Relaxed surfaces of La3Se3S10Hf5In (C2/m)

Miller indices refer to the conventional cell with roughly a = 6.2 Å, b = 17.9 Å, c = 19.4 Å, beta = 95.5°. A slab's termination, or an adsorbate's site, needn't be the most stable one. Unless it was free, the lattice is the bulk crystal's, which may come from another functional.

A (15-1) slab (40 Hf, 8 In, 24 La, 80 S and 24 Se atoms), relaxed in r2SCAN with the first 74 atoms held:
176
Lattice="17.8184 0 0 -3.7298 19.503 0 0 0 29.4758" pbc="T T F"
La 12.6 2.544 12.019
In 8.921 10.451 12.053
Hf 5.357 6.591 12.35
S 14.182 15.933 12.348
Se 8.954 19.021 12.342
Hf 1.775 6.507 12.365
Hf 8.907 6.507 12.372
Hf 12.42 6.595 12.36
Hf 16.007 6.599 12.4
S 10.659 15.941 12.419
S -0.082 16.01 12.423
S 3.514 15.952 12.381
S 7.019 16.005 12.378
Se 5.863 1.896 12.579
La 1.985 18.334 13.009
La 16.782 2.662 13.075
S 3.543 8.117 13.24
S 0.004 8.154 13.219
S 7.133 8.154 13.222
S 10.646 8.159 13.248
S 14.211 8.159 13.25
Se 13.107 19.134 13.35
Se 9.982 2.09 13.634
S 1.728 13.108 13.744
S 8.878 13.065 13.734
S 12.443 13.065 13.735
S -1.863 13.07 13.761
S 5.267 13.07 13.764
La 6.307 18.562 13.908
La 3.286 2.89 13.975
Se -0.592 19.329 14.405
Se 14.135 2.203 14.642
S 5.352 5.214 14.56
S 16.07 5.219 14.605
S 1.757 5.272 14.603
S 8.907 5.291 14.635
S 12.43 5.283 14.565
Hf -0.086 14.633 14.634
Hf 7.082 14.625 14.584
Hf 10.669 14.629 14.624
Hf 3.496 14.718 14.619
Hf 14.182 14.717 14.611
In 14.168 10.773 14.931
La 10.489 18.68 14.965
La 7.273 2.888 15.096
In 3.594 10.795 15.131
Hf 0.03 6.935 15.427
Hf 3.579 6.852 15.45
Hf 7.093 6.939 15.437
Hf 14.266 6.851 15.442
S 8.855 16.278 15.426
Se 3.626 19.365 15.419
Hf 10.68 6.944 15.477
S -1.814 16.297 15.458
S 1.692 16.349 15.456
S 5.332 16.285 15.496
S 12.409 16.354 15.501
Se 0.536 2.24 15.656
La -3.343 18.678 16.086
La 11.455 3.007 16.153
S 1.806 8.499 16.3
S 5.319 8.503 16.326
S 8.883 8.504 16.327
S 12.495 8.498 16.297
S 16.034 8.461 16.318
Se 7.779 19.478 16.427
Se 4.655 2.435 16.711
S -0.061 13.414 16.842
S 3.551 13.409 16.811
S 7.115 13.409 16.813
S 10.629 13.414 16.839
S 14.219 13.452 16.821
La 0.98 18.906 16.986
La 15.777 3.234 17.052
S 12.483 4.772 7.99
La 13.663 2.128 8.247
S 15.979 4.298 8.32
S 5.288 4.326 8.44
Se 9.849 18.618 8.424
S 1.804 4.215 8.539
S 8.872 4.271 8.56
La -0.049 2.103 9.198
Se 14.142 18.703 9.325
Hf -0.044 5.795 9.437
Hf 10.647 5.803 9.432
Se 11.139 1.609 9.54
Hf 7.083 5.745 9.509
Hf 3.534 5.824 9.534
Hf 14.244 5.817 9.48
S 1.716 7.505 9.911
S 5.331 7.514 9.933
S 8.88 7.489 9.937
S 15.996 7.553 9.913
S 12.459 7.554 9.97
La 7.419 18.222 10.069
La 4.146 2.249 10.168
S 7.046 13.538 10.159
S 14.23 13.134 10.332
S 10.614 13.184 10.347
Se 0.524 18.88 10.345
S -0.026 13.104 10.398
S 3.435 13.083 10.43
Se 15.234 1.724 10.685
La 11.633 18.258 10.789
In 14.338 10.099 10.871
La 8.686 2.478 10.988
In 1.73 10.808 11.229
Se 4.806 18.992 11.276
S 10.678 4.772 11.609
S -0.039 4.863 11.617
Hf 12.432 14.201 11.624
Hf 8.856 14.306 11.621
Se 1.575 1.882 11.65
S 3.574 4.77 11.69
S 7.101 4.819 11.719
S 14.266 4.863 11.699
Hf -1.82 14.226 11.661
Hf 5.229 14.239 11.652
Hf 1.695 14.335 11.683
La -2.001 18.389 11.815
Se 15.714 0.173 17.463
Hf -1.866 15.036 17.642
Hf 1.719 14.979 17.565
Hf 5.342 15.035 17.607
Hf 8.832 15.035 17.615
Hf 12.405 14.987 17.637
Se 8.792 2.515 17.714
S 10.74 5.638 17.748
S 0.043 5.622 17.769
S 7.067 5.663 17.788
S 14.233 5.661 17.772
S 3.566 5.691 17.858
La 5.114 19.071 18.099
S 3.434 16.768 18.19
S 10.647 16.765 18.233
S 7.11 16.872 18.231
La 1.941 3.192 18.289
Se 2.149 0.199 18.441
Hf 8.931 7.281 18.403
Hf 16.039 7.303 18.426
Hf 12.489 7.394 18.421
S -0.054 16.687 18.419
S 14.178 16.794 18.355
Hf 1.773 7.439 18.457
Hf 5.339 7.454 18.476
Se 13.123 2.566 18.573
In -1.847 10.879 18.743
In 9.006 10.82 18.856
La 9.311 19.243 18.915
La 6.116 3.199 19.059
In 3.664 11.753 19.286
Se 6.262 0.326 19.452
Se 17.271 2.683 19.737
S 3.544 8.549 19.743
S 7.189 8.523 19.693
S 10.664 8.495 19.68
S 14.3 8.545 19.654
S -0.044 8.576 19.652
La 13.701 19.32 19.929
S -1.849 14.018 20.124
S 1.819 14.122 20.06
S 12.341 14.117 20.097
S 5.291 14.347 20.19
S 8.783 14.305 20.151
Hf 14.182 15.74 20.506
Hf 10.646 15.944 20.479
Hf 3.491 16.056 20.478
Hf 7.064 16.161 20.491
Hf -0.089 15.711 20.584
Se 3.742 2.856 20.729
La 0.104 19.425 20.928
S 5.226 17.742 21.09
S 8.912 17.615 21.335
S -1.889 17.366 21.451
S 12.467 17.269 21.613
S 1.613 17.049 21.865

A (20-1) slab (40 Hf, 8 In, 24 La, 80 S and 24 Se atoms), relaxed in r2SCAN:
176
Lattice="17.9093 0 0 8.9547 19.4213 0 0 0 27.5815" pbc="T T F"
S 5.368 4.528 7.653
S 12.541 4.528 7.653
S 8.955 4.023 7.939
S 16.086 12.633 7.851
S 19.733 12.633 7.851
S 1.877 3.961 7.983
S 16.032 3.961 7.983
S 12.478 12.276 8.01
S 23.341 12.276 8.01
S 8.955 12.13 8.079
In 6.953 9.928 8.559
In 10.956 9.928 8.559
Se 11.922 17.942 9.109
Se 23.897 17.942 9.109
Se 17.909 18.013 9.087
Hf 17.909 5.135 9.187
Hf 3.643 5.336 9.188
Hf 7.133 5.265 9.186
Hf 10.776 5.265 9.186
Hf 14.266 5.336 9.188
Hf 17.909 13.275 9.32
La 8.955 17.544 9.282
Se 5.935 0.961 9.353
Se 11.974 0.961 9.353
Se 17.909 0.964 9.432
La 2.932 1.55 9.416
La 14.977 1.55 9.416
Hf 14.307 13.17 9.424
Hf 21.511 13.17 9.424
La 14.922 17.455 9.371
La 20.897 17.455 9.371
Hf 7.189 13.197 9.518
Hf 10.72 13.197 9.518
La 8.955 1.646 9.602
S 8.955 6.824 9.993
S 16.154 6.781 10.008
S 19.665 6.781 10.008
S 5.407 6.886 10.125
S 12.503 6.886 10.125
S 8.955 14.798 10.34
S 12.576 14.761 10.378
S 23.243 14.761 10.378
S 16.132 14.865 10.38
S 19.687 14.865 10.38
S 3.674 3.839 11.096
S 7.198 3.822 11.128
S 10.711 3.822 11.128
S 14.235 3.839 11.096
S 17.909 3.824 11.148
S 17.909 11.756 11.198
S 7.165 11.598 11.298
S 10.744 11.598 11.298
S 14.337 11.659 11.289
S 21.482 11.659 11.289
La 17.909 16.954 12.005
In 16.034 9.12 12.132
In 19.784 9.12 12.132
La 11.95 17.049 12.183
La 23.868 17.049 12.183
Se 8.955 17.791 12.167
Se 14.925 17.75 12.24
Se 20.894 17.75 12.24
Se 2.978 0.685 12.342
Se 14.931 0.685 12.342
Hf 16.092 5.304 12.268
Hf 19.727 5.304 12.268
Hf 5.39 5.427 12.263
Hf 8.955 5.443 12.269
Hf 12.519 5.427 12.263
Se 8.955 0.652 12.424
La 5.957 1.373 12.379
La 11.952 1.373 12.379
Hf 8.955 13.091 12.44
Hf 16.103 13.164 12.438
Hf 19.716 13.164 12.438
Hf 12.487 13.084 12.461
Hf 23.332 13.084 12.461
La 17.909 1.398 12.594
S 17.909 6.797 13.201
S 3.569 6.856 13.228
S 14.34 6.856 13.228
S 7.169 6.864 13.309
S 10.74 6.864 13.309
S 14.279 14.581 13.482
S 17.909 14.559 13.549
S 21.54 14.581 13.482
S 7.194 14.66 13.462
S 10.715 14.66 13.462
S 8.955 3.689 14.033
S 1.761 3.588 14.119
S 16.149 3.588 14.119
S 5.324 3.666 14.099
S 12.585 3.666 14.099
S 16.124 11.384 14.272
S 19.695 11.384 14.272
S 5.385 11.391 14.354
S 12.524 11.391 14.354
S 8.955 11.451 14.381
La 8.955 16.849 14.987
Hf 7.148 5.083 15.143
Hf 10.761 5.083 15.143
Hf 3.532 5.164 15.12
Hf 14.377 5.164 15.12
Hf 17.909 5.156 15.141
La 14.912 16.875 15.202
La 20.907 16.875 15.202
Se 11.933 17.562 15.239
Se 17.909 17.595 15.157
Se 23.886 17.562 15.239
Se 5.97 0.497 15.341
Se 11.939 0.497 15.341
Hf 14.345 12.82 15.319
Hf 17.909 12.805 15.312
Hf 21.474 12.82 15.319
Hf 7.137 12.944 15.313
Hf 10.772 12.944 15.313
Se 17.909 0.456 15.415
La 2.996 1.198 15.399
La 14.914 1.198 15.399
In 7.08 9.128 15.449
In 10.83 9.128 15.449
La 8.955 1.293 15.577
S 5.382 6.588 16.292
S 12.527 6.588 16.292
S 16.12 6.65 16.284
S 19.699 6.65 16.284
S 8.955 6.492 16.384
S 8.955 14.423 16.433
S 12.629 14.408 16.485
S 16.153 14.426 16.453
S 19.666 14.426 16.453
S 23.19 14.408 16.485
S 7.177 3.383 17.201
S 10.732 3.383 17.201
S 17.909 3.449 17.241
S 3.621 3.486 17.204
S 14.288 3.486 17.204
S 14.361 11.362 17.457
S 21.457 11.362 17.457
S 17.909 11.423 17.589
S 7.199 11.466 17.574
S 10.71 11.466 17.574
La 17.909 16.601 17.979
Hf 16.144 5.051 18.063
Hf 19.675 5.051 18.063
Se 8.955 17.284 18.15
La 5.967 0.792 18.21
La 11.942 0.792 18.21
Hf 5.353 5.077 18.157
Hf 12.557 5.077 18.157
La 11.887 16.698 18.165
La 23.932 16.698 18.165
Se 14.89 17.287 18.228
Se 20.929 17.287 18.228
La 17.909 0.704 18.3
Hf 8.955 4.972 18.262
Hf 12.598 12.912 18.393
Hf 23.221 12.912 18.393
Hf 16.088 12.982 18.396
Hf 19.731 12.982 18.396
Hf 8.955 13.112 18.395
Se 8.955 0.234 18.494
Se 2.967 0.306 18.473
Se 14.942 0.306 18.473
In 15.908 8.319 19.022
In 19.911 8.319 19.022
S 17.909 6.117 19.503
S 3.523 5.971 19.572
S 14.386 5.971 19.572
S 17.909 14.225 19.642
S 7.077 14.286 19.598
S 10.832 14.286 19.598
S 7.131 5.615 19.731
S 10.778 5.615 19.731
S 14.323 13.719 19.929
S 21.496 13.719 19.929

A (15-1) slab (40 Hf, 8 In, 24 La, 80 S and 24 Se atoms), relaxed in r2SCAN with the first 72 atoms held:
176
Lattice="17.8184 0 0 -3.7298 19.503 0 0 0 27.6657" pbc="T T F"
Se 10.301 0.514 11.668
S 12.516 5.903 11.824
S 1.775 5.972 11.828
Hf 14.246 15.313 11.847
Se 3.481 2.892 11.905
S 5.415 5.908 11.869
S 8.921 5.96 11.866
S 16.071 5.979 11.899
Hf 0.015 15.318 11.887
Hf 7.078 15.322 11.897
Hf 3.528 15.405 11.875
Hf 10.659 15.406 11.882
In 3.513 11.462 12.194
La -0.166 19.369 12.228
La 14.437 3.577 12.36
In 10.758 11.484 12.394
Se 14.52 0.551 12.683
Hf 3.612 7.539 12.706
Hf 10.743 7.54 12.713
Hf 0.025 7.632 12.741
Hf 7.193 7.624 12.691
Hf 14.256 7.628 12.701
S -1.8 16.966 12.689
S 5.35 16.985 12.722
S 8.856 17.038 12.719
S 1.755 17.043 12.764
S 12.496 16.974 12.76
Se 7.699 2.928 12.92
La 3.821 19.367 13.35
La 0.8 3.695 13.416
S 5.379 9.149 13.581
S 1.841 9.187 13.56
S 8.97 9.187 13.563
S 12.483 9.192 13.589
S 16.047 9.192 13.591
Se 0.855 0.664 13.691
Se 11.819 3.123 13.975
S -0.026 14.103 14.102
S 3.564 14.14 14.085
S 7.103 14.103 14.105
S 10.715 14.098 14.075
S 14.279 14.098 14.076
La 11.873 0.092 14.249
La 5.123 3.923 14.316
Se 4.974 0.858 14.746
S 7.189 6.247 14.901
S 0.088 6.252 14.946
S 3.594 6.305 14.944
S 14.266 6.316 14.906
Hf 8.919 15.658 14.925
Se 15.972 3.236 14.983
S 10.743 6.324 14.976
Hf -1.8 15.75 14.953
Hf 1.75 15.666 14.975
Hf 12.506 15.662 14.965
Hf 5.332 15.75 14.96
La 16.055 0.21 15.306
In -1.814 11.806 15.272
La 9.11 3.921 15.437
In 5.43 11.828 15.472
Se 9.193 0.895 15.76
Hf 5.416 7.884 15.791
Hf 16.103 7.884 15.783
Hf 1.866 7.968 15.768
Hf 8.929 7.972 15.778
Hf 12.516 7.976 15.818
S 0.023 17.329 15.799
S 7.169 17.318 15.837
S 10.691 17.31 15.767
S 3.528 17.382 15.797
S 14.246 17.387 15.842
Se 2.372 3.273 15.997
S 7.186 13.939 7.534
S -0.093 13.791 7.592
S 3.59 13.795 7.58
S 10.606 13.824 7.629
S 14.262 13.773 7.647
Se 4.456 2.486 7.839
In 8.811 11.704 8.107
S 14.319 5.939 8.308
In -1.812 11.596 8.325
La 0.639 19.237 8.379
La 15.511 3.275 8.595
S 0.014 5.566 8.638
S 7.058 5.779 8.588
S 3.535 5.859 8.574
Se 15.495 0.367 8.652
S 10.682 5.575 8.749
Se 8.715 2.309 8.844
Hf 1.773 14.768 8.872
Hf 5.341 14.897 8.874
Hf 12.441 14.856 8.949
Hf -1.832 14.988 8.95
Hf 8.905 15.067 8.952
La 2.075 3.435 9.411
S 0.047 16.602 9.545
S 3.501 16.581 9.469
S 7.096 16.799 9.507
La 5.024 19.03 9.535
Se 1.929 0.355 9.633
S 14.188 16.629 9.582
S 10.764 16.657 9.585
Hf 8.913 7.032 9.727
Hf 12.478 7.018 9.699
Hf 5.342 7.142 9.804
Hf 16.065 7.061 9.756
Hf 1.756 7.15 9.761
Se 12.987 2.63 9.898
La 6.24 3.355 10.099
S 10.725 8.7 10.32
S 14.256 8.711 10.349
S -0.041 8.788 10.327
La 9.321 19.078 10.335
S 3.54 8.807 10.41
S 7.167 8.773 10.355
Se 6.087 0.309 10.642
Se 17.164 2.806 10.946
S -1.774 13.684 10.973
S 1.787 13.673 11.016
S 5.307 13.733 10.987
S 12.437 13.677 11.035
S 8.879 13.754 10.97
La 10.39 3.518 11.065
La 13.434 19.243 11.06
La 2.284 0.269 16.601
La 13.328 4.047 16.606
S 7.157 9.617 16.65
S 14.325 9.613 16.631
Se 13.328 0.981 16.719
S 0.065 9.535 16.695
S 3.637 9.557 16.679
S 10.718 9.606 16.692
Se 6.586 3.478 17.024
La -0.377 4.211 17.33
S 1.776 14.517 17.31
S 5.403 14.482 17.256
S 8.984 14.502 17.338
S -1.782 14.59 17.345
S 12.506 14.579 17.317
La 6.433 0.432 17.566
Se 17.505 1.157 17.767
Hf 3.602 16.148 17.862
Hf 7.187 16.139 17.904
Hf 10.697 16.229 17.91
Hf 0.031 16.257 17.939
Se 10.744 3.432 18.033
Hf 14.284 16.272 17.967
La 3.92 4.26 18.131
S 15.998 6.633 18.081
S 8.896 6.687 18.121
S 12.574 6.661 18.084
S 1.848 6.49 18.159
S 5.443 6.709 18.196
La 10.598 0.352 18.255
Hf 0.038 8.223 18.713
Hf 10.776 8.302 18.715
Hf 14.321 8.433 18.716
Se 3.958 1.478 18.822
Hf 3.603 8.393 18.792
Hf 7.17 8.522 18.793
S -1.739 17.715 18.916
Se 14.997 3.42 19.014
S 8.929 17.724 19.028
La 14.981 0.512 19.071
S 5.409 17.43 19.092
S 1.885 17.511 19.078
La 8.304 4.053 19.287
In 10.756 11.694 19.341
S 12.443 17.351 19.357
In 0.133 11.586 19.559
Se 8.217 1.301 19.827
S -1.662 9.466 20.037
S 12.5 9.517 20.019
S 1.757 9.351 20.132
S 5.354 9.495 20.086
S 9.037 9.499 20.074

A (010) slab (20 Hf, 4 In, 12 La, 40 S and 12 Se atoms), relaxed in r2SCAN:
88
Lattice="6.1619 0 0 1.8478 19.3821 0 0 0 31.8402" pbc="T T F"
S 1.929 6.963 7.632
S 6.081 12.419 7.632
S 5.728 4.348 7.657
S 2.281 15.034 7.657
Hf 3.895 5.794 8.328
Hf 4.115 13.588 8.328
Se 1.53 1.174 8.477
Se 6.479 18.208 8.477
La 4.626 1.789 8.66
La 3.384 17.593 8.66
In 0.924 9.691 9.143
Hf 0.848 5.709 9.534
Hf 7.162 13.673 9.534
S 5.078 7.382 9.693
S 2.932 12.001 9.693
S 2.877 4.098 9.752
S 5.132 15.284 9.752
S 5.99 4.267 11.405
Hf 3.958 5.815 11.447
S 1.854 7.217 11.372
S 6.156 12.165 11.372
Hf 4.052 13.567 11.447
S 2.019 15.115 11.405
Se 4.64 1.134 11.516
La 1.625 1.962 11.466
La 6.385 17.42 11.466
Se 3.37 18.248 11.516
S 2.945 4.203 13.219
Hf 0.885 5.747 13.191
S 5.023 7.317 13.217
In 0.924 9.691 13.245
S 2.987 12.065 13.217
Hf 7.124 13.635 13.191
S 5.065 15.179 13.219
Se 1.49 1.196 14.449
La 4.522 1.862 14.448
La 3.488 17.52 14.448
Se 6.52 18.187 14.449
Hf 3.949 5.845 14.916
Hf 4.06 13.537 14.916
S 1.866 7.255 15.011
S 6.144 12.127 15.011
S 6 4.311 15.058
S 2.009 15.071 15.058
S 2.919 4.311 16.782
S 4.947 7.255 16.829
S 3.063 12.127 16.829
S 5.09 15.071 16.782
Hf 0.868 5.845 16.924
Hf 7.141 13.537 16.924
Se 4.571 1.196 17.391
La 1.441 1.862 17.393
La 6.569 17.52 17.393
Se 3.439 18.187 17.391
S 6.026 4.203 18.621
Hf 3.966 5.747 18.649
S 1.942 7.317 18.623
In 4.005 9.691 18.595
S 6.068 12.065 18.623
Hf 4.043 13.635 18.649
S 1.984 15.179 18.621
Se 1.559 1.134 20.324
Se 6.451 18.248 20.324
La 4.706 1.962 20.374
S 2.909 4.267 20.435
Hf 0.877 5.815 20.393
Hf 7.133 13.567 20.393
S 5.1 15.115 20.435
La 3.304 17.42 20.374
S 4.935 7.217 20.469
S 3.075 12.165 20.469
S 5.958 4.098 22.088
S 1.997 7.382 22.147
S 6.013 12.001 22.147
S 2.051 15.284 22.088
Hf 3.929 5.709 22.306
Hf 4.081 13.673 22.306
In 4.005 9.691 22.697
La 1.545 1.789 23.18
La 6.465 17.593 23.18
Se 4.611 1.174 23.363
Se 3.398 18.208 23.363
Hf 0.814 5.794 23.512
Hf 7.196 13.588 23.512
S 2.647 4.348 24.183
S 5.01 6.963 24.209
S 3 12.419 24.209
S 5.362 15.034 24.183

A (100) slab (40 Hf, 8 In, 24 La, 80 S and 24 Se atoms), relaxed in r2SCAN with the first 66 atoms held:
176
Lattice="17.9093 0 0 0 19.47 0 0 0 28.9" pbc="T T F"
S 5.374 8.309 12.63
S 12.536 8.309 12.63
La 2.967 2.846 12.685
La 14.942 2.846 12.685
S 1.793 8.313 12.687
S 8.955 8.271 12.661
S 16.117 8.313 12.687
Se 0 2.152 12.845
Se 5.959 2.222 12.78
Se 11.95 2.222 12.78
La 8.955 2.991 12.866
La 0 18.526 12.967
Se 8.955 19.365 12.988
S 7.162 13.204 13.146
S 10.747 13.204 13.146
La 5.988 18.67 13.148
La 11.922 18.67 13.148
Se 2.995 19.295 13.052
Se 14.914 19.295 13.052
S 0 13.246 13.172
S 3.581 13.207 13.203
S 14.328 13.207 13.203
S 0 5.402 13.954
S 3.623 5.417 13.955
S 7.19 5.355 14.011
S 10.719 5.355 14.011
S 14.287 5.417 13.955
Hf 8.955 14.75 14.016
Hf 1.795 14.837 14.026
Hf 16.114 14.837 14.026
Hf 5.396 14.753 14.077
Hf 12.513 14.753 14.077
In 1.907 10.905 14.45
In 16.002 10.905 14.45
Hf 5.396 7.056 14.823
Hf 12.513 7.056 14.823
Hf 1.795 6.972 14.874
Hf 16.114 6.972 14.874
Hf 8.955 7.059 14.884
S 0 16.407 14.946
S 3.623 16.392 14.945
S 14.287 16.392 14.945
S 7.19 16.454 14.889
S 10.719 16.454 14.889
S 0 8.563 15.728
S 3.581 8.602 15.697
S 14.328 8.602 15.697
Se 2.995 2.515 15.847
Se 14.914 2.515 15.847
La 5.988 3.139 15.752
La 11.922 3.139 15.752
S 7.162 8.605 15.754
S 10.747 8.605 15.754
Se 8.955 2.444 15.912
La 0 3.283 15.933
La 8.955 18.818 16.034
Se 5.959 0.117 16.12
Se 11.95 0.117 16.12
Se 0 0.187 16.055
S 1.793 13.496 16.213
S 8.955 13.538 16.239
S 16.117 13.496 16.213
La 2.967 18.963 16.215
La 14.942 18.963 16.215
S 5.374 13.5 16.27
S 12.536 13.5 16.27
S 3.594 5.12 7.487
S 14.315 5.12 7.487
S 0 4.695 7.832
S 7.093 4.68 7.894
S 10.817 4.68 7.894
Hf 5.313 6.212 8.837
Hf 12.597 6.212 8.837
Hf 1.824 6.118 8.86
Hf 8.955 6.061 8.876
Hf 16.086 6.118 8.86
S 0 7.764 9.446
S 7.188 7.809 9.444
S 10.722 7.809 9.444
S 3.543 7.875 9.52
S 14.366 7.875 9.52
La 6.023 2.523 9.721
La 11.886 2.523 9.721
S 1.795 13.477 9.673
S 16.114 13.477 9.673
Se 3.024 1.922 9.775
Se 14.885 1.922 9.775
S 5.354 13.35 9.751
S 8.955 13.302 9.76
S 12.555 13.35 9.751
Se 8.955 1.955 9.85
La 0 2.64 9.879
Se 0 19.02 9.913
Se 5.995 18.972 9.963
Se 11.914 18.972 9.963
La 8.955 18.592 10.192
La 2.998 18.512 10.286
La 14.911 18.512 10.286
S 1.753 5.005 11.015
S 5.293 5.047 10.968
S 12.616 5.047 10.968
S 16.156 5.005 11.015
S 8.955 5.058 11.006
Hf 0 14.385 11.016
Hf 7.148 14.364 11.031
Hf 10.761 14.364 11.031
In 7.035 10.318 11.115
In 10.874 10.318 11.115
Hf 3.569 14.363 11.071
Hf 14.34 14.363 11.071
S 8.955 16.082 11.7
S 1.763 16.168 11.741
S 16.146 16.168 11.741
Hf 3.576 6.775 11.836
Hf 14.333 6.775 11.836
S 5.335 16.093 11.784
S 12.574 16.093 11.784
Hf 7.141 6.674 11.883
Hf 10.768 6.674 11.883
Hf 0 6.781 11.902
Hf 0 15.033 17.008
Hf 7.141 15.131 17.018
Hf 10.769 15.131 17.018
S 5.377 5.701 17.114
S 12.533 5.701 17.114
Hf 3.568 15.044 17.061
Hf 14.341 15.044 17.061
S 1.739 5.603 17.16
S 16.17 5.603 17.16
S 8.955 5.744 17.2
Hf 3.538 7.332 17.757
Hf 14.371 7.332 17.757
Hf 0 7.405 17.823
In 7.124 11.515 17.756
In 10.786 11.515 17.756
Hf 7.142 7.454 17.86
Hf 10.768 7.454 17.86
S 8.955 16.75 17.893
S 1.752 16.802 17.884
S 5.295 16.759 17.932
S 12.614 16.759 17.932
S 16.157 16.802 17.884
In 3.509 10.788 18.208
In 14.401 10.788 18.208
La 2.992 3.274 18.621
La 14.917 3.274 18.621
La 8.955 3.225 18.702
Se 5.994 2.834 18.943
Se 11.916 2.834 18.943
Se 8.955 0.388 19.049
Se 0 2.769 19
La 0 19.154 19.017
Se 3.029 0.398 19.133
Se 14.881 0.398 19.133
S 1.814 8.49 19.105
S 5.285 8.513 19.09
S 12.624 8.513 19.09
S 16.095 8.49 19.105
S 8.955 8.501 19.154
La 6.028 19.283 19.175
La 11.881 19.283 19.175
S 3.546 13.914 19.377
S 14.364 13.914 19.377
S 0 14.02 19.46
S 7.188 13.987 19.453
S 10.721 13.987 19.453
Hf 1.818 15.676 20.034
Hf 8.955 15.738 20.02
Hf 16.092 15.676 20.034
Hf 5.319 15.589 20.059
Hf 12.591 15.589 20.059
S 7.092 17.119 21.005
S 10.817 17.119 21.005
S 0 17.098 21.066
S 3.591 16.645 21.425
S 14.318 16.645 21.425
